Relaxed surfaces of Hf3ZrO (Cm)

Miller indices refer to the conventional cell with roughly a = 10.3 Å, b = 6.5 Å, c = 5.6 Å, beta = 90.1°. A slab's termination, or an adsorbate's site, needn't be the most stable one. Unless it was free, the lattice is the bulk crystal's, which may come from another functional.

A (001) slab with H added as an adsorbate (HHf24O8Zr8), relaxed in r2SCAN with the first 22 atoms held:
41
Lattice="6.0555 0 0 -0.8001 10.9113 0 0 0 26.237" pbc="T T F"
O 1.293 0.813 6.536
O 3.92 6.269 6.536
Hf 1.286 2.718 7.248
Hf 5.633 5.437 7.247
Hf 3.914 8.173 7.248
Hf 2.206 10.892 7.247
Hf 2.607 5.444 8.02
Hf 5.234 10.899 8.02
Zr 4.282 2.692 8.264
Zr 0.855 8.148 8.264
Hf 2.148 1.349 10.027
Zr 0.451 4.088 9.973
Hf 4.775 6.805 10.027
Zr 3.079 9.544 9.973
Hf 5.18 1.352 11.025
Hf 3.466 4.08 11.025
Hf 1.752 6.808 11.025
Hf 0.039 9.536 11.025
O 1.03 0.647 11.875
O 3.273 2.056 11.862
O 3.657 6.103 11.875
O -0.155 7.512 11.862
Hf 5.651 5.448 12.84
Hf 3.933 8.175 12.845
Hf 1.306 2.718 12.852
Hf 2.21 10.909 12.853
Zr 4.312 2.714 13.735
Zr 0.89 8.161 13.735
Hf 0.023 0.024 13.79
Hf 2.668 5.472 13.803
Zr 0.396 4.077 15.523
Zr 3.035 9.497 15.517
Hf 2.136 1.347 15.787
Hf 4.754 6.787 15.816
Hf 5.202 1.332 16.512
Hf 0.029 9.546 16.513
Hf 3.471 4.114 16.595
Hf 1.77 6.811 16.601
O 3.47 2.18 17.206
O 0.045 7.638 17.257
H 3.539 6.038 17.362

A (001) slab with S added as an adsorbate (Hf24O8SZr8), relaxed in r2SCAN with the first 22 atoms held:
41
Lattice="6.0555 0 0 -0.8001 10.9113 0 0 0 26.237" pbc="T T F"
O 1.293 0.813 6.536
O 3.92 6.269 6.536
Hf 1.286 2.718 7.248
Hf 5.633 5.437 7.247
Hf 3.914 8.173 7.248
Hf 2.206 10.892 7.247
Hf 2.607 5.444 8.02
Hf 5.234 10.899 8.02
Zr 4.282 2.692 8.264
Zr 0.855 8.148 8.264
Hf 2.148 1.349 10.027
Zr 0.451 4.088 9.973
Hf 4.775 6.805 10.027
Zr 3.079 9.544 9.973
Hf 5.18 1.352 11.025
Hf 3.466 4.08 11.025
Hf 1.752 6.808 11.025
Hf 0.039 9.536 11.025
O 1.03 0.647 11.875
O 3.273 2.056 11.862
O 3.657 6.103 11.875
O -0.155 7.512 11.862
Hf 1.301 2.723 12.834
Hf 5.635 5.453 12.846
Hf 2.231 10.899 12.835
Hf 3.939 8.173 12.858
Zr 4.311 2.707 13.741
Zr 0.895 8.168 13.734
Hf 0.05 0.014 13.819
Hf 2.64 5.481 13.777
Zr 0.419 4.033 15.498
Zr 3.012 9.534 15.515
Hf 4.775 6.774 15.752
Hf 2.105 1.342 15.871
Hf 3.463 4.109 16.498
Hf 1.789 6.778 16.502
Hf -0.008 9.499 16.65
Hf 5.125 1.349 16.655
O 0.04 7.556 17.205
O 3.431 2.234 17.283
S 0.847 0.537 18.14

A (001) slab with S added as an adsorbate (Hf24O8SZr8), relaxed in r2SCAN with the first 22 atoms held:
41
Lattice="6.0555 0 0 -0.8001 10.9113 0 0 0 26.237" pbc="T T F"
O 3.476 2.184 6.49
O 0.048 7.639 6.49
Hf 5.191 1.337 7.193
Hf 3.457 4.097 7.194
Hf 1.763 6.793 7.193
Hf 0.029 9.552 7.194
Hf 2.146 1.348 7.947
Hf 4.774 6.804 7.947
Zr 0.424 4.071 8.224
Zr 3.052 9.527 8.224
Hf 0.006 0.004 9.968
Zr 4.308 2.707 9.956
Hf 2.633 5.459 9.968
Zr 0.88 8.162 9.956
Hf 1.305 2.716 10.907
Hf 5.641 5.453 10.907
Hf 3.933 8.172 10.907
Hf 2.213 10.909 10.907
O 1.03 0.647 11.862
O 3.273 2.056 11.875
O 3.657 6.103 11.862
O -0.155 7.512 11.875
Hf 5.185 1.365 12.739
Hf 3.475 4.073 12.739
Hf 1.75 6.818 12.737
Hf 0.045 9.537 12.734
Hf 2.165 1.364 13.687
Hf 4.788 6.806 13.69
Zr 3.102 9.574 13.75
Zr 0.498 4.103 13.815
Zr 4.254 2.711 15.47
Zr 0.864 8.122 15.455
Hf 5.243 10.886 15.691
Hf 2.58 5.448 15.816
Hf 3.938 8.192 16.438
Hf 2.236 10.891 16.444
Hf 1.267 2.691 16.612
Hf 5.598 5.458 16.612
O 1.292 0.744 17.165
O 3.9 6.337 17.249
S 1.318 4.641 18.099

A (100) slab with H added as an adsorbate (HHf24O8Zr8), relaxed in r2SCAN with the first 20 atoms held:
41
Lattice="5.6246 6.4431 0 -5.6246 6.4431 0 0 0 23.9352" pbc="T T F"
O -3.728 6.443 6.568
O 1.897 6.443 6.568
Hf -2.876 4.846 7.517
Hf 2.748 4.846 7.517
Hf -5.565 6.443 7.536
Hf 0.059 6.443 7.536
Hf -2.876 8.04 7.517
Hf 2.748 8.04 7.517
Zr -0.049 3.222 7.627
Zr -0.049 9.665 7.627
O 1.906 3.222 8.728
O 1.906 9.665 8.728
Hf 0.938 1.616 10.043
Hf 0.938 4.827 10.043
Zr -1.829 6.443 10.037
Zr 3.796 6.443 10.037
Hf 0.938 8.059 10.043
Hf 0.938 11.27 10.043
Hf -1.883 3.222 10.058
Hf -1.883 9.665 10.058
O 1.888 3.222 11.381
O 1.881 9.665 11.389
Hf 0.005 3.222 12.639
Hf -2.891 4.837 12.662
Hf 2.729 4.825 12.662
Zr -0.032 6.446 12.722
Zr 5.593 6.44 12.722
Hf 2.734 8.05 12.662
Hf -2.894 8.062 12.662
Hf 0.026 9.664 12.682
O 1.893 6.434 13.909
O -3.73 6.453 13.909
Hf 0.907 1.66 15.143
Zr -1.808 3.222 15.09
Hf 0.907 4.783 15.143
Hf 3.72 6.411 15.123
Hf -1.905 6.475 15.122
Zr -1.816 9.666 15.085
Hf 0.929 8.046 15.162
Hf 0.929 11.284 15.163
H 0.033 3.221 16.183

A (100) slab with H added as an adsorbate (HHf24O8Zr8), relaxed in r2SCAN with the first 20 atoms held:
41
Lattice="5.6246 6.4431 0 -5.6246 6.4431 0 0 0 23.9352" pbc="T T F"
Hf 0.908 1.621 6.351
Zr -1.843 3.222 6.399
Hf 0.908 4.822 6.351
Hf -1.889 6.443 6.362
Hf 3.736 6.443 6.362
Hf 0.908 8.064 6.351
Zr -1.843 9.665 6.399
Hf 0.908 11.266 6.351
O -3.725 6.443 7.583
O 1.9 6.443 7.583
Hf -0.002 3.222 8.849
Hf -2.882 4.832 8.82
Hf 2.742 4.832 8.82
Zr -0.014 6.443 8.803
Zr 5.611 6.443 8.803
Hf -2.882 8.054 8.82
Hf 2.742 8.054 8.82
Hf -0.002 9.665 8.849
O 1.893 3.222 10.058
O 1.893 9.665 10.058
Hf 0.972 1.617 11.447
Hf -1.881 3.222 11.449
Hf 0.973 4.826 11.447
Hf 0.962 8.063 11.429
Hf -1.893 9.665 11.415
Hf 0.962 11.266 11.429
Zr -1.856 6.448 11.501
Zr 3.769 6.437 11.501
O 1.938 3.221 12.735
O 1.891 9.665 12.696
Zr -0.055 3.222 13.826
Zr -0.086 9.665 13.817
Hf -5.572 6.444 13.93
Hf 0.052 6.442 13.929
Hf -2.902 4.836 13.957
Hf 2.735 4.854 14.013
Hf -2.889 8.031 14.013
Hf 2.722 8.049 13.956
H -1.96 9.665 14.844
O -3.75 6.43 14.924
O 1.874 6.456 14.924

A (100) slab with H added as an adsorbate (HHf24O8Zr8), relaxed in r2SCAN with the first 20 atoms held:
41
Lattice="5.6246 6.4431 0 -5.6246 6.4431 0 0 0 23.9352" pbc="T T F"
O -3.728 6.443 6.568
O 1.897 6.443 6.568
Hf -2.876 4.846 7.517
Hf 2.748 4.846 7.517
Hf -5.565 6.443 7.536
Hf 0.059 6.443 7.536
Hf -2.876 8.04 7.517
Hf 2.748 8.04 7.517
Zr -0.049 3.222 7.627
Zr -0.049 9.665 7.627
O 1.906 3.222 8.728
O 1.906 9.665 8.728
Hf 0.938 1.616 10.043
Hf 0.938 4.827 10.043
Zr -1.829 6.443 10.037
Zr 3.796 6.443 10.037
Hf 0.938 8.059 10.043
Hf 0.938 11.27 10.043
Hf -1.883 3.222 10.058
Hf -1.883 9.665 10.058
O 1.887 3.218 11.387
O 1.887 9.668 11.387
Hf 0.019 3.218 12.665
Hf -2.886 4.828 12.672
Hf 2.727 4.831 12.664
Zr -0.026 6.443 12.702
Zr 5.587 6.443 12.721
Hf -2.886 8.058 12.672
Hf 2.727 8.055 12.664
Hf 0.019 9.668 12.665
O -3.73 6.443 13.879
O 1.882 6.443 13.905
Zr -1.826 3.202 15.071
Hf -1.903 6.443 15.147
Hf 3.715 6.443 15.108
Zr -1.826 9.684 15.071
Hf 0.925 1.605 15.16
Hf 0.893 4.827 15.153
Hf 0.893 8.06 15.153
Hf 0.925 11.281 15.16
H -3.759 6.443 16.27

A (100) slab with S added as an adsorbate (Hf24O8SZr8), relaxed in r2SCAN with the first 20 atoms held:
41
Lattice="5.6246 6.4431 0 -5.6246 6.4431 0 0 0 23.9352" pbc="T T F"
O -3.728 6.443 6.568
O 1.897 6.443 6.568
Hf -2.876 4.846 7.517
Hf 2.748 4.846 7.517
Hf -5.565 6.443 7.536
Hf 0.059 6.443 7.536
Hf -2.876 8.04 7.517
Hf 2.748 8.04 7.517
Zr -0.049 3.222 7.627
Zr -0.049 9.665 7.627
O 1.906 3.222 8.728
O 1.906 9.665 8.728
Hf 0.938 1.616 10.043
Hf 0.938 4.827 10.043
Zr -1.829 6.443 10.037
Zr 3.796 6.443 10.037
Hf 0.938 8.059 10.043
Hf 0.938 11.27 10.043
Hf -1.883 3.222 10.058
Hf -1.883 9.665 10.058
O 1.889 3.222 11.391
O 1.877 9.664 11.38
Hf -2.883 4.831 12.642
Hf 2.742 8.055 12.642
Hf 0.013 3.221 12.68
Hf 2.737 4.828 12.657
Zr -0.022 6.442 12.711
Zr 5.603 6.443 12.71
Hf -2.888 8.058 12.657
Hf 0.029 9.664 12.662
O -3.722 6.442 13.895
O 1.903 6.444 13.895
Zr -1.823 9.664 15.048
Zr -1.813 3.221 15.146
Hf 3.728 6.426 15.101
Hf -1.897 6.459 15.101
Hf 0.936 8.058 15.136
Hf 0.935 11.271 15.135
Hf 0.952 1.574 15.239
Hf 0.953 4.868 15.238
S 0.147 3.222 16.934

A (100) slab with S added as an adsorbate (Hf24O8SZr8), relaxed in r2SCAN with the first 20 atoms held:
41
Lattice="5.6246 6.4431 0 -5.6246 6.4431 0 0 0 23.9352" pbc="T T F"
O -3.728 6.443 6.568
O 1.897 6.443 6.568
Hf -2.876 4.846 7.517
Hf 2.748 4.846 7.517
Hf -5.565 6.443 7.536
Hf 0.059 6.443 7.536
Hf -2.876 8.04 7.517
Hf 2.748 8.04 7.517
Zr -0.049 3.222 7.627
Zr -0.049 9.665 7.627
O 1.906 3.222 8.728
O 1.906 9.665 8.728
Hf 0.938 1.616 10.043
Hf 0.938 4.827 10.043
Zr -1.829 6.443 10.037
Zr 3.796 6.443 10.037
Hf 0.938 8.059 10.043
Hf 0.938 11.27 10.043
Hf -1.883 3.222 10.058
Hf -1.883 9.665 10.058
O 1.887 3.23 11.387
O 1.887 9.656 11.387
Hf -2.89 4.829 12.646
Hf -2.89 8.057 12.646
Hf 0.009 3.213 12.653
Hf 2.725 4.832 12.687
Zr -0.034 6.443 12.744
Zr 5.609 6.443 12.683
Hf 2.725 8.054 12.687
Hf 0.009 9.674 12.653
O -3.735 6.443 13.878
O 1.899 6.443 13.904
Hf 0.918 1.609 15.131
Zr -1.841 3.245 15.069
Hf -1.92 6.443 15.101
Zr -1.841 9.642 15.069
Hf 0.917 11.278 15.131
Hf 0.899 4.778 15.193
Hf 3.783 6.443 15.179
Hf 0.898 8.108 15.193
S 1.88 6.444 16.866

A (001) slab with N added as an adsorbate (Hf24NO8Zr8), relaxed in r2SCAN with the first 22 atoms held:
41
Lattice="6.0555 0 0 -0.8001 10.9113 0 0 0 26.237" pbc="T T F"
O 3.476 2.184 6.49
O 0.048 7.639 6.49
Hf 5.191 1.337 7.193
Hf 3.457 4.097 7.194
Hf 1.763 6.793 7.193
Hf 0.029 9.552 7.194
Hf 2.146 1.348 7.947
Hf 4.774 6.804 7.947
Zr 0.424 4.071 8.224
Zr 3.052 9.527 8.224
Hf 0.006 0.004 9.968
Zr 4.308 2.707 9.956
Hf 2.633 5.459 9.968
Zr 0.88 8.162 9.956
Hf 1.305 2.716 10.907
Hf 5.641 5.453 10.907
Hf 3.933 8.172 10.907
Hf 2.213 10.909 10.907
O 1.03 0.647 11.862
O 3.273 2.056 11.875
O 3.657 6.103 11.862
O -0.155 7.512 11.875
Hf 5.174 1.347 12.691
Hf 3.476 4.086 12.717
Hf 1.778 6.828 12.697
Hf 0.05 9.542 12.78
Hf 2.138 1.39 13.693
Hf 4.802 6.777 13.699
Zr 3.076 9.553 13.818
Zr 0.44 4.085 13.914
Zr 4.367 2.582 15.432
Hf 2.586 5.539 15.423
Zr 0.843 8.104 15.771
Hf -0.739 10.908 15.75
Hf 3.914 8.186 16.449
Hf 2.259 10.856 16.459
Hf 1.623 2.854 16.632
Hf 5.307 5.283 16.644
N 3.456 4.082 16.668
O 1.365 0.904 17.168
O -0.515 7.195 17.237

A (001) slab with N added as an adsorbate (Hf24NO8Zr8), relaxed in r2SCAN with the first 22 atoms held:
41
Lattice="6.0555 0 0 -0.8001 10.9113 0 0 0 26.237" pbc="T T F"
O 1.293 0.813 6.536
O 3.92 6.269 6.536
Hf 1.286 2.718 7.248
Hf 5.633 5.437 7.247
Hf 3.914 8.173 7.248
Hf 2.206 10.892 7.247
Hf 2.607 5.444 8.02
Hf 5.234 10.899 8.02
Zr 4.282 2.692 8.264
Zr 0.855 8.148 8.264
Hf 2.148 1.349 10.027
Zr 0.451 4.088 9.973
Hf 4.775 6.805 10.027
Zr 3.079 9.544 9.973
Hf 5.18 1.352 11.025
Hf 3.466 4.08 11.025
Hf 1.752 6.808 11.025
Hf 0.039 9.536 11.025
O 1.03 0.647 11.875
O 3.273 2.056 11.862
O 3.657 6.103 11.875
O -0.155 7.512 11.862
Hf 1.292 2.725 12.784
Hf 5.633 5.457 12.827
Hf 3.922 8.196 12.799
Hf 3 0.021 12.902
Zr 4.301 2.749 13.736
Hf 6.048 0.018 13.819
Hf 2.635 5.464 13.84
Zr 0.901 8.152 13.755
Zr 0.448 4.001 15.473
Hf 4.718 6.94 15.509
Hf 2.175 1.385 15.777
Zr 3.009 9.518 15.824
Hf 5.206 1.324 16.507
Hf 0.008 9.607 16.518
Hf 3.749 4.258 16.658
N 5.6 5.483 16.729
Hf 1.42 6.68 16.68
O 3.507 2.308 17.175
O 1.633 8.592 17.274
